Relaxed point defects in ScAl7N8 (Cm)

Each is one defect in a periodic cell, named by the atoms that it adds and removes. Nearby atoms may have rearranged, and its site needn't be the most stable one. Unless it was free, the lattice is the bulk crystal's, which may come from another functional.

One N vacancy (Al28N31Sc4, charge -3), relaxed in HSE06:
63
Lattice="-5.0115 6.3211 5.4799 5.0115 6.3211 -5.4799 -5.0257 6.3211 -5.4834" pbc="T T T"
Al -0.037 11.051 -8.213
N -0.609 9.454 -7.381
Al -2.494 9.455 -7.342
Al -2.67 12.644 -7.331
N -0.621 12.644 -7.328
N 1.995 6.323 -5.467
Al -4.993 9.526 -5.499
N -3.021 9.47 -5.476
N 2.053 9.495 -5.507
Al -0.042 12.644 -5.497
Al -4.993 15.763 -5.499
N -3.021 15.818 -5.476
Al 0.033 6.323 -5.378
Sc -0.014 9.447 -5.435
N -2.95 12.644 -5.449
Al 2.579 7.95 -4.558
Al -2.493 14.199 -4.55
Al -2.478 7.881 -4.504
N -5.581 8.003 -4.533
N -5.597 10.979 -4.482
Al -2.493 11.089 -4.55
N -0.603 11.145 -4.512
N -5.598 14.309 -4.483
N -5.582 17.286 -4.533
N -0.592 7.79 -4.396
N 2.028 4.657 -2.791
N 2.028 7.989 -2.791
Al 0.044 11.108 -2.765
N -3.153 4.733 -2.746
Al -5.048 7.916 -2.733
N -3.153 7.912 -2.746
N -3.074 11.043 -2.723
Al -4.975 11.055 -2.744
Al -4.975 14.233 -2.745
N -3.074 14.245 -2.723
Al 0.046 4.854 -2.538
Al 0.046 7.791 -2.538
N -0.623 12.644 -1.958
Al -7.506 9.512 -1.862
N -5.621 9.513 -1.9
Al -2.506 12.644 -1.857
N -0.511 3.049 -1.847
Al -2.412 3.213 -1.843
Al -2.385 6.322 -1.787
Al -2.413 9.433 -1.843
N -0.512 9.596 -1.847
Al -7.433 12.644 -1.833
N -5.52 12.644 -1.783
Sc -0.091 6.323 -0.237
Sc -5.026 9.521 0.045
N -2.958 9.471 -0.026
N -7.959 12.644 -0.012
N -3.134 6.322 0.061
Al -2.443 4.749 0.902
Al -2.443 7.897 0.902
Al -2.433 11.017 0.922
N -5.615 7.822 0.968
Al -7.49 11.086 0.975
N -5.604 11.178 1.083
N -3.052 4.783 2.74
Al -4.968 7.859 2.715
N -3.052 7.863 2.74
Sc -5.005 6.323 5.46

Ni in place of one Al atom (Al27N32NiSc4, charge -1, atomic moments summing to 1.8 μB), loosely relaxed in r2SCAN:
64
Lattice="-5.0115 6.3211 5.4799 5.0115 6.3211 -5.4799 -5.0257 6.3211 -5.4834" pbc="T T T"
Al 0.019 11.039 -8.197
N -0.642 9.471 -7.421
Al -2.521 9.477 -7.324
Al -2.448 12.64 -7.303
N -0.536 12.641 -7.3
N 2.121 6.32 -5.469
Sc -0.018 9.433 -5.471
Al -4.987 9.466 -5.458
N -3.039 9.477 -5.467
N 2.061 9.464 -5.476
Sc -5.026 12.641 -5.453
N -2.948 12.641 -5.476
Al -4.987 15.816 -5.457
N -3.039 15.804 -5.468
Al -2.48 7.872 -4.526
Al 2.557 7.899 -4.532
N -5.589 7.997 -4.476
N -5.617 10.943 -4.522
Al -2.462 11.066 -4.541
N -0.582 11.144 -4.51
Al -2.461 14.216 -4.54
N -5.617 14.338 -4.522
N -5.59 17.285 -4.475
N -0.63 7.85 -4.415
Al -4.996 11.038 -2.765
Al -4.996 14.244 -2.765
N -3.091 4.728 -2.703
Al 0.026 4.761 -2.713
N 1.939 4.755 -2.714
Al -4.992 7.921 -2.718
N -3.091 7.912 -2.703
Al 0.027 7.878 -2.713
N 1.94 7.884 -2.713
N -3.081 11.042 -2.735
Al 0.026 11.073 -2.748
N -3.081 14.239 -2.734
N -5.578 12.641 -1.996
N -0.622 12.641 -1.976
N -0.621 6.319 -1.895
N -5.653 9.489 -1.942
N -0.525 3.145 -1.81
Al -2.44 3.154 -1.82
Al -2.505 6.32 -1.83
Al -7.531 9.484 -1.844
Al -2.44 9.485 -1.82
N -0.524 9.493 -1.81
Al -7.465 12.641 -1.848
Al -2.512 12.64 -1.842
Al -4.983 6.319 0.023
N -3.032 6.32 0.022
Sc -5.03 9.527 0.009
N -2.951 9.496 0.003
N -7.992 12.64 -0.016
Ni -5.001 12.641 -0.047
Sc -0.052 12.641 -0.013
Al -2.471 4.713 0.937
Al -2.471 7.926 0.937
Al -2.455 11.061 0.947
N -5.594 7.815 0.97
Al -7.492 11.088 0.954
N -5.641 11.11 1.064
N -3.084 4.742 2.745
Al -4.985 7.887 2.732
N -3.084 7.897 2.746

Ni in place of one Al atom (Al27N32NiSc4, charge +1, atomic moments summing to 1.7 μB), loosely relaxed in r2SCAN:
64
Lattice="-5.0115 6.3211 5.4799 5.0115 6.3211 -5.4799 -5.0257 6.3211 -5.4834" pbc="T T T"
Sc -0.034 12.658 -10.927
Al 0.037 11.014 -8.231
N -0.638 9.477 -7.42
Al -2.577 15.792 -7.352
Al -2.522 9.479 -7.326
Al -2.465 12.636 -7.316
N -0.531 12.608 -7.304
N -2.974 6.323 -5.475
Al 0.032 6.312 -5.452
N 1.993 6.326 -5.459
Al -4.974 9.532 -5.455
N -3.037 9.486 -5.46
Sc -0.021 9.488 -5.481
N 2.056 9.487 -5.477
N -2.941 12.647 -5.487
Al -4.983 15.805 -5.464
N -3.012 15.802 -5.481
Al -2.47 7.89 -4.554
N -0.593 7.802 -4.498
Al 2.484 7.924 -4.52
N -5.606 11.002 -4.509
Al -2.459 11.085 -4.537
N -0.583 11.162 -4.484
Al -2.463 14.208 -4.533
N -5.6 14.322 -4.498
N -5.604 17.286 -4.503
N -5.653 8.056 -4.441
Al -4.96 11.087 -2.777
N -3.076 4.716 -2.73
Al 0.023 4.748 -2.739
N 1.933 4.751 -2.723
Ni -4.994 7.917 -2.727
N -3.052 7.921 -2.702
Al 0.003 7.877 -2.734
N 1.908 7.875 -2.719
N -3.07 11.058 -2.724
Al 0.03 11.088 -2.723
Al -4.988 14.237 -2.736
N -3.079 14.234 -2.725
N -0.646 6.311 -1.951
N -5.656 9.481 -2.036
N -0.614 12.647 -1.909
Al -2.44 3.154 -1.822
N -0.522 3.151 -1.806
Al -2.523 6.298 -1.827
Al -2.43 9.505 -1.809
N -0.521 9.483 -1.824
Al -7.467 12.642 -1.823
N -5.543 12.629 -1.818
Al -2.5 12.649 -1.838
Al -4.967 6.323 0.046
N -3.033 6.325 0.019
Sc 0.003 6.343 -0.025
Sc -5.031 9.463 -0.032
N -2.964 9.486 0.001
Al -2.466 4.738 0.942
Al -2.46 7.919 0.945
Al -2.47 11.041 0.948
Al -7.476 11.077 0.939
N -5.588 7.817 0.995
N -5.59 11.132 0.971
N -3.072 4.756 2.754
Al -4.97 7.883 2.757
N -3.066 7.886 2.757

Ni in place of one Al atom (Al27N32NiSc4, charge +3), loosely relaxed in r2SCAN:
64
Lattice="-5.0115 6.3211 5.4799 5.0115 6.3211 -5.4799 -5.0257 6.3211 -5.4834" pbc="T T T"
Al 0.059 10.999 -8.256
N -0.631 9.498 -7.411
Al -2.515 9.483 -7.322
Al -2.504 12.648 -7.302
N -0.501 12.673 -7.306
Al -2.615 15.781 -7.328
N -2.989 6.315 -5.471
Sc 4.98 6.336 -5.458
N -3.015 9.488 -5.453
Sc -0.016 9.482 -5.472
N 2.083 9.468 -5.454
Al -4.927 9.555 -5.47
N -2.937 12.646 -5.478
Al -4.98 15.802 -5.454
N -2.999 15.8 -5.471
Al 0.04 6.311 -5.435
N 2.018 6.333 -5.441
Al -2.472 7.877 -4.587
N -0.602 7.798 -4.48
Al 2.459 7.916 -4.489
N -5.599 10.971 -4.48
Al -2.446 11.086 -4.53
N -0.567 11.168 -4.489
Al -2.462 14.209 -4.514
N -5.594 14.325 -4.48
N -5.6 17.293 -4.508
N -5.606 8.081 -4.37
Al -4.93 11.111 -2.767
N -3.071 4.705 -2.716
Al 0.025 4.751 -2.725
N 1.944 4.762 -2.708
Ni -5.001 7.915 -2.716
N -3.12 7.899 -2.712
Al -0.002 7.876 -2.723
N 1.899 7.875 -2.703
N -3.058 11.056 -2.714
Al 0.032 11.082 -2.718
Al -4.972 14.237 -2.722
N -3.072 14.231 -2.711
N -5.645 9.427 -2.055
N -0.66 6.321 -1.936
N -0.604 12.64 -1.913
Al -2.429 3.139 -1.807
N -0.509 3.151 -1.787
Al -2.529 6.256 -1.796
Al -2.434 9.531 -1.778
N -0.531 9.472 -1.821
Al -7.465 12.637 -1.811
N -5.537 12.623 -1.798
Al -2.491 12.654 -1.827
N -3.018 6.319 0.04
Sc -0.009 6.344 0.001
Sc -5.047 9.472 -0.003
N -2.979 9.481 0.014
Al -4.939 6.345 0.101
Al -7.477 11.079 0.948
Al -2.464 4.723 0.965
N -5.584 7.829 1.018
Al -2.457 7.925 0.966
Al -2.47 11.039 0.957
N -5.586 11.137 0.991
N -3.061 4.742 2.771
Al -4.953 7.887 2.772
N -3.054 7.884 2.774

Ni in place of one Al atom (Al27N32NiSc4, charge -3), loosely relaxed in r2SCAN:
64
Lattice="-5.0115 6.3211 5.4799 5.0115 6.3211 -5.4799 -5.0257 6.3211 -5.4834" pbc="T T T"
Al -0.003 11.031 -8.176
N -0.647 9.459 -7.404
Al -2.517 9.463 -7.305
Al -2.447 12.641 -7.291
N -0.544 12.646 -7.288
Sc 0.001 9.313 -5.462
N -3.052 9.469 -5.462
N 2.09 9.479 -5.47
N -2.929 12.645 -5.458
Al -5.014 15.821 -5.453
N -3.08 15.808 -5.469
Al -4.987 9.466 -5.45
Sc -5.008 12.641 -5.414
Ni 0.461 6.192 -5.095
Al -2.441 14.248 -4.552
Al -2.515 7.835 -4.531
Al 2.559 7.914 -4.523
N -5.605 10.937 -4.512
Al -2.441 11.045 -4.549
N -0.563 11.109 -4.544
N -5.605 14.342 -4.514
N -0.699 7.819 -4.39
N -5.574 8.031 -4.434
N -5.601 17.264 -4.443
Al 0.036 11.061 -2.774
N -3.126 4.733 -2.667
N 1.954 4.742 -2.671
Al 0.028 4.799 -2.732
Al 0.027 7.843 -2.734
Al -4.995 7.936 -2.689
N -3.104 7.903 -2.68
N 1.951 7.895 -2.687
N -3.073 11.033 -2.747
Al -5.007 11.067 -2.727
Al -5.008 14.22 -2.737
N -3.076 14.254 -2.749
N -5.63 12.646 -2.064
N -0.604 12.643 -2.058
N -5.657 9.502 -1.918
Al -2.497 12.646 -1.884
N -0.521 3.148 -1.804
Al -2.434 3.164 -1.815
Al -2.51 6.318 -1.807
N -0.627 6.322 -1.843
Al -7.53 9.496 -1.822
Al -2.427 9.475 -1.822
N -0.518 9.493 -1.817
Al -7.456 12.642 -1.815
Al -4.989 6.328 0.034
N -3.036 6.317 0.046
N -2.896 9.467 -0.001
Sc -4.985 9.684 0.019
N -8.109 12.642 -0.022
Sc -0.219 12.646 -0.025
N -2.587 12.673 -0.035
N -5.573 7.868 0.935
Al -2.506 11.071 0.939
Al -2.456 4.715 0.954
Al -2.455 7.921 0.953
Al -7.576 11.112 0.954
N -5.778 11.119 1.122
N -3.088 4.734 2.749
Al -4.979 7.907 2.705
N -3.09 7.905 2.748

Ni in place of one Al atom (Al27N32NiSc4, charge -2, atomic moments summing to 1 μB), relaxed in r2SCAN:
64
Lattice="-5.0115 6.3211 5.4799 5.0115 6.3211 -5.4799 -5.0257 6.3211 -5.4834" pbc="T T T"
Al 0.016 11.036 -8.189
N -0.657 9.475 -7.427
Al -2.528 9.475 -7.325
Al -2.454 12.641 -7.306
N -0.544 12.641 -7.301
Al -2.527 15.806 -7.325
N 2.255 6.319 -5.477
Sc -0.011 9.356 -5.481
Al -4.99 9.467 -5.453
N -3.053 9.478 -5.474
N 2.077 9.468 -5.474
N -2.941 12.641 -5.475
Al -4.99 15.813 -5.452
N -3.052 15.804 -5.474
Sc -5.018 12.64 -5.434
Al -2.495 7.865 -4.525
Al 2.566 7.904 -4.537
N -5.579 8.005 -4.464
N -5.613 10.943 -4.514
Al -2.451 11.054 -4.548
N -0.573 11.124 -4.533
Al -2.45 14.227 -4.547
N -5.614 14.337 -4.514
N -5.579 17.276 -4.464
N -0.675 7.86 -4.382
Al 0.024 11.066 -2.767
N -3.101 4.729 -2.687
Al 0.013 4.764 -2.713
N 1.933 4.756 -2.718
Al -4.996 7.924 -2.71
N -3.1 7.911 -2.687
Al 0.013 7.875 -2.714
N 1.933 7.883 -2.717
Al -5.002 11.049 -2.738
N -3.077 11.038 -2.743
Al -5.002 14.233 -2.737
N -3.077 14.243 -2.743
N -5.603 12.641 -2.024
N -0.615 12.641 -2.015
N -0.624 6.32 -1.873
N -5.667 9.485 -1.947
Al -2.508 12.641 -1.85
N -0.525 3.14 -1.803
Al -2.437 3.153 -1.818
Al -2.508 6.32 -1.821
Al -2.437 9.486 -1.818
N -0.524 9.498 -1.803
Al -7.464 12.641 -1.834
Ni -4.872 12.641 -0.089
Al -4.988 6.319 0.024
N -3.034 6.319 0.03
N -2.934 9.492 0.005
Sc -5.023 9.604 -0.001
N -8.039 12.641 -0.016
Sc -0.113 12.641 -0.027
Al -2.468 4.712 0.942
N -5.585 7.836 0.947
Al -2.468 7.927 0.942
Al -2.445 11.056 0.943
Al -7.507 11.096 0.955
N -5.686 11.1 1.098
N -3.091 4.74 2.744
Al -4.987 7.894 2.713
N -3.091 7.899 2.743

Ni in place of one Al atom (Al27N32NiSc4, charge +2, atomic moments summing to 0.9 μB), loosely relaxed in r2SCAN:
64
Lattice="-5.0115 6.3211 5.4799 5.0115 6.3211 -5.4799 -5.0257 6.3211 -5.4834" pbc="T T T"
Al 0.048 11.003 -8.242
N -0.636 9.487 -7.415
Al -2.518 9.486 -7.326
Al -2.476 12.649 -7.313
N -0.491 12.637 -7.296
Al -2.593 15.796 -7.348
N -2.988 6.32 -5.481
N 2.009 6.344 -5.451
N -3.031 9.497 -5.461
Sc -0.017 9.492 -5.48
N 2.072 9.486 -5.469
Al -4.956 9.567 -5.47
N -2.933 12.654 -5.491
Al -4.988 15.808 -5.462
N -3.008 15.806 -5.486
Al 0.031 6.321 -5.45
Sc 4.983 6.343 -5.448
Al -2.482 7.888 -4.588
N -0.61 7.809 -4.493
Al 2.48 7.936 -4.507
N -5.602 11.016 -4.511
Al -2.455 11.093 -4.539
N -0.579 11.167 -4.486
Al -2.465 14.215 -4.527
N -5.603 14.331 -4.493
N -5.607 17.295 -4.506
N -5.607 8.097 -4.412
Al -4.955 11.108 -2.787
N -3.075 4.708 -2.731
Al 0.019 4.758 -2.74
N 1.939 4.765 -2.716
Ni -5.015 7.911 -2.722
N -3.118 7.897 -2.719
Al 0.001 7.881 -2.738
N 1.907 7.882 -2.715
N -3.071 11.062 -2.724
Al 0.025 11.091 -2.723
Al -4.986 14.242 -2.734
N -3.08 14.238 -2.723
N -5.649 9.465 -2.061
N -0.667 6.327 -1.957
N -0.612 12.651 -1.909
Al -2.434 3.149 -1.82
N -0.516 3.161 -1.803
Al -2.54 6.272 -1.814
Al -2.446 9.527 -1.797
N -0.537 9.477 -1.828
Al -7.47 12.645 -1.824
N -5.544 12.631 -1.813
Al -2.498 12.659 -1.837
N -3.031 6.329 0.026
Sc 0.001 6.361 -0.026
Sc -5.047 9.47 -0.027
N -2.979 9.49 0.003
Al -4.955 6.335 0.078
Al -2.462 4.743 0.947
Al -2.475 11.048 0.949
Al -7.478 11.082 0.937
N -5.589 7.828 1.004
Al -2.463 7.927 0.953
N -5.588 11.141 0.972
N -3.071 4.753 2.757
Al -4.965 7.892 2.763
N -3.065 7.892 2.763

Ni in place of one Al atom (Al55N64NiSc8, atomic moments summing to 2.6 μB), relaxed in r2SCAN:
128
Lattice="-10.0372 -6.3211 -0.0036 10.0372 -6.3211 0.0036 0.0142 -6.3211 10.9633" pbc="T T T"
N -2.953 -9.481 0.001
Al 0.033 -9.482 0.029
N 1.986 -9.484 0.016
Ni -4.989 -6.322 0.022
N -2.96 -6.321 0.016
N 2.064 -6.321 0.001
Al 5.053 -6.321 0.03
N 7.008 -6.321 0.019
N -2.953 -3.162 0.001
Al 0.033 -3.16 0.03
N 1.986 -3.158 0.016
Al 2.53 -11.082 0.948
Al -2.469 -11.046 0.947
Al -7.507 -7.881 0.945
Al 2.554 -7.888 0.944
Al 2.554 -4.754 0.945
Al -2.459 -4.722 0.95
N -0.584 -10.967 0.991
N -0.575 -7.999 0.993
Al -2.458 -7.92 0.95
Al 7.568 -7.918 0.95
N -5.627 -7.821 1.023
N 4.441 -7.816 0.984
N -5.626 -4.822 1.023
N 4.441 -4.827 0.984
N -0.575 -4.643 0.993
N -0.584 -1.675 0.991
Al -4.986 -11.078 2.743
Al -10.01 -7.918 2.748
Al 0.04 -7.921 2.75
Al 5.051 -7.886 2.746
N -3.078 -11.076 2.757
Al 0.027 -11.044 2.752
N 1.934 -11.05 2.762
N -8.103 -7.914 2.759
Al -4.974 -7.876 2.766
N -3.071 -7.886 2.761
N 1.947 -7.917 2.758
N 6.96 -7.888 2.761
Al -4.974 -4.766 2.766
N -3.071 -4.756 2.761
Al 0.039 -4.721 2.75
N 1.947 -4.725 2.759
N -0.624 -9.48 3.548
N 4.397 -6.321 3.543
N -0.624 -3.161 3.547
Al 2.509 -12.642 3.647
Al -2.506 -9.483 3.643
Al 7.532 -9.48 3.647
N -5.642 -6.321 3.559
Al 2.514 -6.321 3.642
Al -2.438 -12.642 3.659
N -0.522 -12.642 3.666
Al -7.452 -9.479 3.655
N -5.534 -9.48 3.662
Al 2.585 -9.484 3.659
N 4.503 -9.483 3.665
Al -2.427 -6.321 3.661
N -0.511 -6.321 3.663
N -2.949 -12.642 5.481
Al 0.039 -12.642 5.513
N 1.992 -12.642 5.502
Sc 5.022 -12.642 5.494
N -7.964 -9.481 5.478
Al -4.977 -9.48 5.509
N -3.025 -9.481 5.498
Sc 0.002 -9.482 5.48
N 2.073 -9.483 5.481
Al 5.06 -9.483 5.512
N 7.012 -9.483 5.501
Sc 10.039 -9.481 5.484
N -2.943 -6.321 5.482
Al 0.044 -6.321 5.511
N 1.997 -6.321 5.499
Sc 5.016 -6.321 5.481
Al -2.459 -14.208 6.426
Al 2.559 -14.238 6.429
Al -2.458 -11.077 6.426
Al 7.58 -11.076 6.431
Al -7.477 -11.046 6.424
Al 2.559 -11.047 6.429
Al -2.457 -7.887 6.427
Al 2.56 -7.918 6.428
N -0.576 -14.13 6.471
N -0.575 -11.154 6.471
N -5.594 -10.964 6.463
N 4.442 -10.967 6.475
N -5.595 -7.996 6.471
N 4.443 -7.999 6.467
N -0.575 -7.808 6.469
N -0.575 -4.834 6.469
N -3.068 -14.24 8.235
Al 0.041 -14.204 8.229
N 1.949 -14.209 8.239
Al -10 -11.079 8.225
N -8.094 -11.074 8.232
Al 0.041 -11.08 8.23
N 1.949 -11.076 8.239
Al -4.975 -11.036 8.221
N -3.068 -11.045 8.235
Al 5.057 -11.043 8.234
N 6.965 -11.047 8.241
Al -4.98 -7.92 8.23
N -3.072 -7.917 8.237
Al 0.037 -7.884 8.229
N 1.943 -7.89 8.236
Al 5.063 -7.927 8.225
N -0.614 -12.642 9.021
N -5.637 -9.481 9.024
N 4.4 -9.482 9.028
N -0.622 -6.321 9.021
Al -2.428 -15.802 9.141
N -0.512 -15.802 9.145
Al 2.516 -15.804 9.123
Al -7.455 -12.643 9.132
N -5.548 -12.643 9.076
Al -2.501 -12.643 9.116
Al 2.588 -12.642 9.142
N 4.507 -12.642 9.146
Al 7.533 -12.642 9.124
Al -2.428 -9.482 9.141
N -0.512 -9.482 9.146
Al 2.516 -9.481 9.123
Sc -5.01 -15.783 10.958
N -7.972 -12.643 10.955
Sc -0.001 -12.642 10.961
Sc 10.027 -12.642 10.962
Sc -5.011 -9.502 10.958

One interstitial K atom (Al28KN32Sc4, charge +1), loosely relaxed in r2SCAN:
65
Lattice="-5.0115 6.3211 5.4799 5.0115 6.3211 -5.4799 -5.0257 6.3211 -5.4834" pbc="T T T"
Sc 0.004 12.492 -10.805
Al -1.167 11.082 -8.161
N -1.027 9.482 -7.318
N -0.687 12.658 -7.301
Al -2.642 12.835 -7.207
Al -3.044 9.482 -7.142
Al 0.066 6.468 -5.563
N 1.948 6.47 -5.572
Sc 0.018 9.483 -5.572
Al 0.07 12.494 -5.563
N 2.14 9.481 -5.544
N -2.904 6.219 -5.371
N -2.902 12.744 -5.371
Al -4.95 9.481 -5.26
N -3.074 9.483 -5.254
Sc -5.007 12.791 -5.33
Al 2.563 7.94 -4.564
N -5.61 7.928 -4.508
Al -2.449 7.853 -4.511
N -0.578 7.856 -4.502
N -5.609 11.035 -4.508
Al -2.45 11.111 -4.508
N -0.579 11.109 -4.501
Al -2.04 14.169 -4.548
K -4.087 15.795 -3.582
Al -4.985 7.825 -2.767
N 1.928 7.988 -2.754
Al -4.985 11.138 -2.766
N -2.239 4.703 -2.719
N -3.094 7.8 -2.738
Al 0.032 7.985 -2.731
Al 0.034 10.978 -2.732
N -3.094 11.161 -2.734
Al -6.18 14.203 -2.683
N -2.224 14.26 -2.718
Al -0.099 4.864 -2.644
N 1.934 4.869 -2.627
N -5.489 9.481 -2.114
Al -2.651 9.479 -2.014
Al -7.379 9.481 -1.882
N -0.712 9.483 -1.863
Al -2.347 6.311 -1.825
N -0.441 6.483 -1.801
N -0.438 12.478 -1.798
N -5.699 12.628 -1.822
Al -2.345 12.651 -1.826
Al -2.017 3.163 -1.722
N -0.091 3.162 -1.689
Al -7.658 12.447 -1.727
N -3.062 6.173 -0.09
Sc -5.112 9.485 -0.132
N -3.006 9.484 -0.12
N -7.329 9.48 0.003
Al -1.11 9.479 -0.041
Al -2.448 4.701 0.915
N -5.126 7.722 0.939
Al -2.987 7.786 0.885
Al -7.058 11.113 0.933
N -5.133 11.243 0.941
Al -2.987 11.18 0.885
N -1.008 7.983 0.999
N -1.008 10.975 1.001
N -3.082 4.651 2.725
Al -5.113 7.778 2.838
N -3.078 7.773 2.856

One interstitial K atom (Al28KN32Sc4, charge -1), loosely relaxed in r2SCAN:
65
Lattice="-5.0115 6.3211 5.4799 5.0115 6.3211 -5.4799 -5.0257 6.3211 -5.4834" pbc="T T T"
Sc 0.006 12.509 -10.775
Al -0.495 11.372 -8.146
N -0.72 9.545 -7.438
Al -2.612 9.487 -7.283
Al -2.695 12.75 -7.212
N -0.844 12.882 -7.083
Al 0.102 6.444 -5.544
N 1.947 6.466 -5.543
Sc 0.018 9.524 -5.545
N 2.098 9.483 -5.516
Al -4.941 9.436 -5.381
N -3.019 9.461 -5.401
Al 0.032 12.574 -5.435
N -3.04 12.68 -5.364
Al -2.434 7.846 -4.563
Al 2.556 7.935 -4.552
N -0.57 7.846 -4.524
N -5.617 7.944 -4.506
N -5.6 10.976 -4.534
Al -2.479 11.085 -4.537
N -0.602 11.116 -4.461
Al -2.246 14.141 -4.522
N -5.814 14.352 -4.442
K -4.043 16.228 -4.061
N -2.125 4.602 -2.816
Al -4.949 7.767 -2.781
N -3.052 7.845 -2.788
N 1.89 7.971 -2.756
Al -4.949 11.072 -2.796
Al -0.004 7.962 -2.729
Al 0.027 11.047 -2.691
N -3.076 11.098 -2.744
Al -5.092 14.237 -2.709
N -3.055 14.237 -2.741
Al -0.153 4.741 -2.624
N 1.825 4.795 -2.569
N -5.454 9.456 -2.123
Al -2.532 6.201 -1.95
Al -2.616 9.453 -1.987
N -0.549 6.442 -1.876
Al -7.345 9.461 -1.913
N -5.543 12.633 -1.861
Al -2.226 3.076 -1.783
N -0.669 9.51 -1.823
Al -7.446 12.578 -1.815
Al -2.456 12.65 -1.83
N -0.577 12.571 -1.828
N -0.346 3.011 -1.703
Sc -5.099 9.331 -0.116
N -7.256 9.447 -0.059
N -2.983 9.365 -0.083
N -3.055 6.221 -0.043
Al -1.124 9.528 -0.004
N -7.833 12.535 0.017
Sc -0.072 6.413 0.054
Al -6.936 11.116 0.84
Al -2.444 4.691 0.916
N -5.071 11.173 0.883
Al -2.673 7.771 0.988
N -1.145 11.05 1.005
Al -3.011 11.164 0.987
N -5.394 7.696 1.119
N -3.051 4.713 2.744
N -3.04 7.825 2.831
Al -4.901 7.781 2.883

One interstitial K atom (Al28KN32Sc4, charge -3), loosely relaxed in r2SCAN:
65
Lattice="-5.0115 6.3211 5.4799 5.0115 6.3211 -5.4799 -5.0257 6.3211 -5.4834" pbc="T T T"
Al -0.026 10.945 -8.246
N -0.61 12.536 -7.411
N -0.677 9.415 -7.34
Al -2.492 12.598 -7.332
Al -2.588 9.469 -7.067
N -3.015 12.63 -5.574
N -2.93 15.864 -5.572
Al -4.917 15.736 -5.543
Sc -4.939 6.309 -5.415
Al 0.031 6.288 -5.375
N 1.967 6.367 -5.364
N 2.074 9.462 -5.358
Sc 0.009 9.567 -5.409
N -2.88 6.251 -5.281
Al -4.963 9.532 -5.347
N -3.014 9.557 -5.257
N -0.575 7.838 -4.508
Al -2.442 7.896 -4.485
Al 2.597 7.913 -4.48
N -5.591 11.051 -4.463
Al -2.461 11.223 -4.541
N -0.579 11.281 -4.515
Al -2.754 14.207 -4.455
N -5.643 17.189 -4.543
N -5.553 7.99 -4.44
N -4.691 14.362 -4.311
N -3.106 4.582 -2.767
N -3.073 11.175 -2.773
Al 0.1 11.202 -2.792
N 1.978 4.627 -2.735
Al 0.101 4.661 -2.747
N -3.013 7.892 -2.673
Al 0.036 7.882 -2.745
N 1.938 7.883 -2.72
Al -4.972 11.084 -2.718
Al -4.971 7.889 -2.601
Al -4.764 14.221 -2.519
N -2.929 14.233 -2.422
N -0.518 6.24 -2.082
Al -2.353 6.1 -1.995
N -5.689 9.521 -2.038
N -0.386 9.584 -1.988
Al -7.53 9.513 -1.908
Al -2.266 9.703 -1.938
N -0.658 12.548 -1.8
Al -2.406 3.176 -1.681
N -0.545 3.24 -1.685
Al -2.486 12.616 -1.705
N -5.54 12.651 -1.747
Al -7.465 12.632 -1.637
Al -3.033 7.897 -0.64
N -3.115 9.813 -0.294
N -3.014 6.027 -0.207
Sc -5.183 9.322 -0.053
Al -5.018 6.503 -0.041
Sc -0.2 6.499 -0.041
Al -2.501 11.072 0.888
Al -2.42 4.731 0.956
Al -7.411 10.975 0.965
N -5.553 11.096 1.015
N -5.823 7.794 1.203
K -2.087 8.322 1.56
N -3.032 4.853 2.754
Al -5.138 7.876 2.933
N -3.381 7.844 3.497

One interstitial K atom (Al28KN32Sc4, charge -2, atomic moments summing to 0.5 μB), loosely relaxed in r2SCAN:
65
Lattice="-5.0115 6.3211 5.4799 5.0115 6.3211 -5.4799 -5.0257 6.3211 -5.4834" pbc="T T T"
Al -0.022 10.954 -8.243
N -0.683 9.412 -7.373
N -0.619 12.526 -7.409
Al -2.488 12.589 -7.346
Al -2.586 9.461 -7.097
N -2.962 12.618 -5.561
N -2.865 15.887 -5.557
Al -4.81 15.823 -5.505
Sc -4.943 6.333 -5.416
Al 0.04 6.306 -5.386
N 1.973 6.347 -5.371
Al -4.966 9.526 -5.356
N 2.073 9.48 -5.37
Sc 0.007 9.555 -5.44
N -2.882 6.271 -5.277
N -3.018 9.55 -5.27
N -0.57 7.849 -4.498
Al -2.441 7.907 -4.476
Al 2.589 7.915 -4.492
N -5.59 11.055 -4.472
Al -2.455 11.186 -4.525
N -0.578 11.241 -4.488
N -5.622 17.213 -4.539
N -5.563 8 -4.436
Al -2.736 14.211 -4.448
N -4.703 14.378 -4.377
N -3.097 4.6 -2.752
Al 0.056 7.886 -2.751
N -3.074 11.166 -2.758
Al 0.093 11.174 -2.761
N 1.974 4.633 -2.735
Al 0.103 4.674 -2.743
N 1.946 7.885 -2.719
Al -4.976 11.092 -2.722
Al -5.011 7.895 -2.604
N -3.004 7.902 -2.645
Al -4.779 14.233 -2.557
N -2.947 14.235 -2.449
N -0.517 6.264 -2.053
Al -2.347 6.109 -1.966
N -5.69 9.539 -2.048
Al -7.52 9.52 -1.92
N -0.395 9.542 -1.894
Al -2.277 9.702 -1.922
N -0.66 12.547 -1.803
N -5.541 12.665 -1.764
Al -2.405 3.171 -1.693
N -0.545 3.242 -1.694
Al -2.487 12.626 -1.712
Al -7.469 12.637 -1.633
Al -3.24 7.9 -0.699
N -3.081 9.722 -0.259
N -3.011 6.107 -0.187
Sc -0.079 6.437 -0.042
Al -5.118 6.476 -0.023
Sc -5.263 9.341 -0.041
Al -2.491 11.04 0.896
Al -2.432 4.756 0.95
Al -7.392 11.019 0.988
N -5.536 11.126 1.019
N -5.821 7.788 1.211
K -2.093 8.146 1.493
N -3.041 4.847 2.759
Al -5.125 7.874 2.932
N -3.373 7.845 3.476
